Relaxed structures: In0.0625Ga0.9375As/Al0.0625Ga0.9375As on GaAs(001)

Each layer is strained to the substrate's lattice, and an alloy is one quasirandom cell.

A superlattice of the two layers (Al2As48Ga44In2), relaxed in r2SCAN:
96
Lattice="7.9917 0 0 0 7.9917 0 0 0 34.0674" pbc="T T T"
In 0 0 0.729
Ga 3.996 0 0.742
Ga 0 3.996 0.728
Ga 3.996 3.996 0.741
As 2.086 0 2.241
As 5.906 0 2.241
As 1.995 3.996 2.16
As 5.997 3.996 2.16
Ga 2.012 2.014 3.608
Ga 5.98 2.015 3.608
Ga 2.012 5.977 3.608
Ga 5.98 5.977 3.608
As 0 1.999 5.009
As 3.996 2.011 5.03
As 0 5.993 5.008
As 3.996 5.981 5.03
Ga 0 0 6.43
Ga 3.996 0 6.432
Ga 0 3.996 6.429
Ga 3.996 3.996 6.431
As 2.011 3.996 7.831
As 5.981 3.996 7.831
As 1.998 0 7.851
As 5.993 0 7.851
Ga 2.014 2.012 9.252
Ga 5.978 2.012 9.252
Ga 2.014 5.98 9.252
Ga 5.978 5.98 9.252
As 0 2.084 10.619
As 0 5.907 10.619
As 3.996 1.995 10.7
As 3.996 5.997 10.7
In 0 0 12.134
Ga 3.996 0 12.131
Ga 0 3.996 12.116
Ga 3.996 3.996 12.117
As 2 3.996 13.54
As 5.992 3.996 13.54
As 2.092 0 13.639
As 5.9 0 13.639
Ga 2.018 2.022 14.996
Ga 5.974 2.023 14.996
Ga 2.018 5.969 14.996
Ga 5.974 5.969 14.996
As 0 2 16.388
As 3.996 2.023 16.43
As 0 5.992 16.388
As 3.996 5.968 16.43
Al 0 0 17.801
Ga 3.996 0 17.813
Ga 0 3.996 17.805
Ga 3.996 3.996 17.857
As 1.993 0 19.221
As 5.998 0 19.221
As 1.986 3.996 19.239
As 6.005 3.996 19.239
Ga 1.996 1.995 20.642
Ga 5.996 1.995 20.642
Ga 1.996 5.997 20.642
Ga 5.996 5.997 20.642
As 0 1.995 22.055
As 3.996 1.998 22.051
As 0 5.996 22.055
As 3.996 5.994 22.051
Ga 0 0 23.464
Ga 3.996 0 23.463
Ga 0 3.996 23.463
Ga 3.996 3.996 23.463
As 1.996 0 24.872
As 5.996 0 24.872
As 1.998 3.996 24.875
As 5.994 3.996 24.875
Ga 1.995 1.996 26.284
Ga 5.996 1.996 26.284
Ga 1.995 5.996 26.284
Ga 5.996 5.996 26.284
As 0 1.993 27.705
As 3.996 1.987 27.688
As 0 5.999 27.705
As 3.996 6.004 27.688
Al 0 0 29.125
Ga 3.996 0 29.12
Ga 0 3.996 29.111
Ga 3.996 3.996 29.073
As 2 0 30.538
As 5.992 0 30.538
As 2.022 3.996 30.498
As 5.97 3.996 30.498
Ga 2.021 2.017 31.931
Ga 5.97 2.017 31.931
Ga 2.021 5.975 31.931
Ga 5.97 5.975 31.931
As 0 2.09 33.289
As 0 5.901 33.289
As 3.996 2 33.386
As 3.996 5.992 33.386
